Relaxed surfaces of KAgZn2As2Se6 (I222)

Miller indices refer to the conventional cell with roughly a = 10.7 Å, b = 10.0 Å, c = 11.8 Å. A slab's termination, or an adsorbate's site, needn't be the most stable one. Unless it was free, the lattice is the bulk crystal's, which may come from another functional.

A (101) slab (4 Ag, 8 As, 4 K, 24 Se and 8 Zn atoms), relaxed in r2SCAN:
48
Lattice="9.3982 0 0 -4.1915 8.4117 0 0 0 31.7198" pbc="T T F"
Se 3.949 1.332 8.082
As 1.952 2.62 8.186
K -1.208 6.727 9.138
Se 2.902 4.62 9.224
Se 0.852 0.989 9.729
Se 6.955 3.548 9.684
Zn 4.581 2.931 9.818
Zn 7.987 1.437 10.238
Se 0.198 4.729 11.656
Ag 3.606 5.606 11.687
Se 2.733 8.229 11.668
Se -3.154 6.369 11.848
As 0.296 8.376 11.767
Ag 1.462 2.355 11.951
As 7.291 4.215 12.014
Se 4.152 2.282 12.157
Se 0.447 1.127 14.044
Zn 0.655 5.362 13.962
Zn -2.568 7.375 14.04
Se -0.059 7.732 14.126
Se 3.023 4.808 14.177
K 6.711 1.573 14.45
As 3.521 6.61 15.668
Se -0.563 4.181 15.773
Se 5.885 6.008 15.946
As 1.03 2.334 16.052
K 4.498 2.943 17.27
Se -0.36 1.085 17.542
Se -0.56 8.043 17.593
Se 2.701 5.549 17.676
Zn 0.239 5.638 17.68
Zn -2.999 7.624 17.757
Se 6.273 0.969 19.562
As 6.603 4.64 19.706
Ag 3.347 7.005 19.769
Se -0.399 4.664 19.872
As 4.05 0.236 19.953
Ag 0.094 1.962 20.033
Se 2.831 2.351 20.052
Se -3.362 6.933 20.063
Zn 3.807 4.024 21.482
Zn 6.663 1.642 21.902
Se 6.157 4.043 22.036
Se 2.397 5.85 21.99
Se 8.923 0.893 22.496
K -0.948 6.566 22.582
As 3.366 7.562 23.534
Se 5.514 0.364 23.638

A (101) slab (4 Ag, 8 As, 4 K, 24 Se and 8 Zn atoms), relaxed in r2SCAN with the first 16 atoms held:
48
Lattice="9.3982 0 0 -4.1915 8.4117 0 0 0 31.1891" pbc="T T F"
Zn 8.206 0.738 13.636
Se 3.828 4.883 13.72
Zn 5.008 2.717 13.833
Se 1.172 0.211 13.942
Se 7.515 3.108 13.87
K 0.731 5.365 14.357
Se 2.785 7.968 15.438
As 1.628 1.997 15.462
As 4.376 6.113 15.727
Se 3.998 1.4 15.751
K -1.607 6.812 16.832
Se 2.981 4.908 17.247
Se 6.937 3.466 17.319
Zn 7.705 1.048 17.356
Se 0.772 0.957 17.469
Zn 4.507 3.027 17.553
As 2.949 1.455 7.949
Se 2.643 3.69 7.909
Se -1.42 4.71 8.071
K 6.572 1.909 8.781
Zn 0.686 4.561 9.137
Se 1.351 0.356 9.178
Se 0.947 7.268 9.346
Zn -1.504 6.652 9.443
Se 7.814 0.076 11.315
As -1.583 3.74 11.505
Se 0.823 3.802 11.475
Se 4.556 1.721 11.604
As 1.308 7.886 11.63
Ag 1.902 1.396 11.666
Se -1.855 6.103 11.857
Ag 5.019 6.44 12.006
Ag 1.634 2.718 19.183
Se 0.207 4.826 19.332
Ag 3.717 6.09 19.523
As 4.584 0.041 19.559
Se 7.015 0.198 19.585
As 7.369 4.016 19.684
Se -3.047 6.198 19.714
Se 4.089 2.381 19.874
Zn 0.541 5.386 21.746
Se 0 7.854 21.843
Se 3.031 5.133 22.011
Zn -2.307 6.413 22.052
K 6.285 2.087 22.408
Se -1.234 4.595 23.118
As 3.302 7.053 23.24
Se 5.44 7.776 23.28

A (011) slab (4 Ag, 8 As, 4 K, 24 Se and 8 Zn atoms), relaxed in r2SCAN:
48
Lattice="9.3982 0 0 3.3154 8.794 0 0 0 30.9212" pbc="T T F"
Se 7.495 7.165 7.796
As 5.572 5.936 8.366
K 2.897 1.72 8.945
Se 10.678 5.19 9.319
Se 6.778 3.904 9.446
Zn 8.365 5.788 9.614
Se 4.671 7.648 9.849
Ag 11.501 7.533 10.096
Se 3.942 4.024 11.339
Se 9.999 2.339 11.413
As 4.491 0.155 11.574
Se 6.91 0.374 11.571
Zn 7.537 2.791 11.588
As 10.966 4.543 11.613
Zn 5.084 6.271 11.826
Se 7.646 6.547 11.912
Zn 4.417 3.155 13.599
Se 3.887 7.383 13.631
Ag 1.414 1.163 13.665
Se 4.062 0.756 13.844
Se 6.853 3.652 13.849
K 10.123 7.102 14.136
Se 2.931 4.246 15.194
As 7.338 1.72 15.275
As 4.323 6.136 15.646
Se 9.597 2.357 15.727
K 7.704 5.429 16.785
Se 3.067 0.067 17.077
Se 12.085 7.272 17.072
Zn 0.696 0.582 17.323
Se 6.325 2.569 17.29
Ag 3.619 2.688 17.256
Se 9.097 7.551 19.009
Zn 6.944 1.057 19.095
As 9.801 3.737 19.308
Se 5.734 6.061 19.35
Zn 3.252 6.327 19.334
As 6.792 8.248 19.347
Se 2.806 3.864 19.508
Se 9.449 1.332 19.583
Ag 6.814 4.291 20.825
Se 5.801 1.928 21.072
Zn 9.553 6.61 21.307
Se 11.876 7.431 21.475
Se 9.297 4.234 21.602
K 2.575 1.497 21.976
As 7.085 0.481 22.555
Se 8.572 7.91 23.125

A (010) slab (6 Ag, 12 As, 6 K, 36 Se and 12 Zn atoms), relaxed in r2SCAN with the first 30 atoms held:
72
Lattice="10.6927 0 0 0 11.8787 0 0 0 30.3991" pbc="T T F"
K 5.346 1.85 12.726
Zn 0 3.012 12.726
Zn 2.371 5.939 12.726
Zn 8.322 5.939 12.726
Zn 0 8.866 12.726
K 5.346 10.029 12.726
Se 8.936 1.517 13.522
Se 1.757 10.362 13.522
Se 6.804 4.421 13.947
Se 3.888 7.458 13.947
Se 1.055 4.533 14.378
Se 9.638 7.346 14.378
Ag 0 0 14.81
As 2.829 2.995 15.118
As 7.864 8.884 15.118
As 8.175 2.944 15.281
As 2.517 8.934 15.281
Ag 5.346 5.939 15.589
Se 6.401 1.406 16.021
Se 4.292 10.472 16.021
Se 1.458 1.518 16.452
Se 9.235 10.36 16.452
Se 3.589 4.422 16.877
Se 7.104 7.456 16.877
Zn 2.976 0 17.673
Zn 7.717 0 17.673
Zn 5.346 2.927 17.673
K 0 4.09 17.673
K 0 7.789 17.673
Zn 5.346 8.952 17.673
Se 7.371 4.742 8.241
K -0.001 5.297 8.242
Se 3.428 7.181 8.486
Se 9.764 2.056 8.583
Zn 5.54 8.1 8.669
Se 6.908 9.914 8.801
Se 1.328 10.146 8.929
Se 4.007 1.742 9.116
Zn 2.209 0.312 9.672
As 8.101 3.179 9.848
Ag 5.532 5.712 9.768
Ag 10.082 0.103 10.161
As 2.566 3.305 10.208
As 8.415 8.618 10.154
As 2.736 8.726 10.247
Se 1.021 7.244 11.102
Se 9.691 4.63 11.201
Se 6.789 7.439 11.51
Se 4.057 4.533 11.63
Se 1.819 1.63 11.818
Se 8.945 10.317 11.781
Se 3.609 7.415 18.513
Se 6.924 4.515 18.663
Se 9.222 1.624 18.939
Se 1.452 10.289 18.969
Se 6.37 10.561 19.24
Se 4.281 1.333 19.308
As 2.292 2.465 20.238
Ag 5.291 5.991 20.159
As 3.237 9.062 20.157
As 8.271 3.422 20.289
Se 9.799 5.451 20.363
As 7.771 8.836 20.358
Ag 10.349 0.445 20.953
Zn 1.338 5.587 21.112
Zn 0.316 9.796 21.182
Se 3.329 4.38 21.344
Se 6.131 7.948 21.752
Se 1.771 7.991 21.803
Se 8.853 10.299 22.007
Se 1.866 1.066 22.095
K 4.977 11.313 22.102

A (001) slab (4 Ag, 8 As, 4 K, 24 Se and 8 Zn atoms), relaxed in r2SCAN with the first 17 atoms held:
48
Lattice="9.8927 0 0 0 10.6927 0 0 0 27.5506" pbc="T T F"
Ag 2.863 0 12.313
Ag 7.03 0 12.313
Zn 0 2.976 12.313
Zn 0 7.717 12.313
Se 1.652 4.292 13.719
Se 8.241 6.401 13.719
Se 8.672 1.458 13.831
Se 4.151 1.757 13.83
Se 5.742 8.936 13.83
Se 1.22 9.235 13.831
K 4.946 5.346 14.163
Zn 0 5.346 15.24
Zn 4.946 0 15.325
As 2.392 2.517 15.257
As 7.338 2.829 15.308
As 2.555 7.864 15.308
As 7.501 8.175 15.257
Se 3.212 1.004 7.85
Se 6.681 9.689 7.85
Se 0.958 3.698 7.907
Se 8.935 6.995 7.907
K 0 0 8.01
K 4.946 5.346 9.075
Zn 4.946 0 9.187
As 2.536 2.706 9.349
As 7.357 7.987 9.349
Zn 0 5.346 9.377
As 7.566 2.6 9.51
As 2.327 8.093 9.51
Se 5.796 1.749 10.782
Se 4.097 8.944 10.782
Se 1.108 1.389 10.863
Se 8.785 9.304 10.863
Se 8.269 4.333 11.02
Se 1.624 6.359 11.02
K 0 0 16.531
Se 9.148 3.561 16.767
Se 3.491 4.003 16.784
Se 6.402 6.69 16.784
Se 0.745 7.131 16.767
Se 6.51 1.162 16.946
Se 3.383 9.531 16.946
Zn 5.265 3.002 17.968
Zn 4.627 7.691 17.968
Ag 7.472 4.744 18.243
Ag 2.42 5.949 18.243
Se 5.679 4.341 19.96
Se 4.213 6.352 19.96

A (001) slab (4 Ag, 8 As, 4 K, 24 Se and 8 Zn atoms), relaxed in r2SCAN with the first 17 atoms held:
48
Lattice="9.8927 0 0 0 10.6927 0 0 0 27.5506" pbc="T T F"
Ag 2.863 0 12.313
Ag 7.03 0 12.313
Zn 0 2.976 12.313
Zn 0 7.717 12.313
Se 1.652 4.292 13.719
Se 8.241 6.401 13.719
Se 8.672 1.458 13.831
Se 4.151 1.757 13.83
Se 5.742 8.936 13.83
Se 1.22 9.235 13.831
K 4.946 5.346 14.163
Zn 0 5.346 15.24
Zn 4.946 0 15.325
As 2.392 2.517 15.257
As 7.338 2.829 15.308
As 2.555 7.864 15.308
As 7.501 8.175 15.257
Se 3.21 0.991 7.857
Se 0.958 3.69 7.895
Se 8.935 7.003 7.895
Se 6.683 9.702 7.857
K 0 0 8.008
Zn 4.946 0 9.201
K 4.946 5.346 9.202
As 2.531 2.704 9.345
As 7.361 7.989 9.345
Zn 0 5.346 9.355
As 7.59 2.558 9.524
As 2.302 8.135 9.524
Se 5.786 1.768 10.783
Se 4.107 8.924 10.783
Se 1.107 1.392 10.864
Se 8.786 9.301 10.864
Se 8.267 4.327 10.998
Se 1.625 6.366 10.998
K 0 0 16.541
Se 9.146 3.563 16.763
Se 3.493 3.99 16.79
Se 6.4 6.703 16.79
Se 0.747 7.13 16.763
Se 6.515 1.155 16.935
Se 3.378 9.537 16.935
Zn 5.267 2.985 17.987
Zn 4.626 7.708 17.987
Ag 7.466 4.738 18.244
Ag 2.427 5.955 18.244
Se 5.689 4.308 19.963
Se 4.203 6.385 19.963
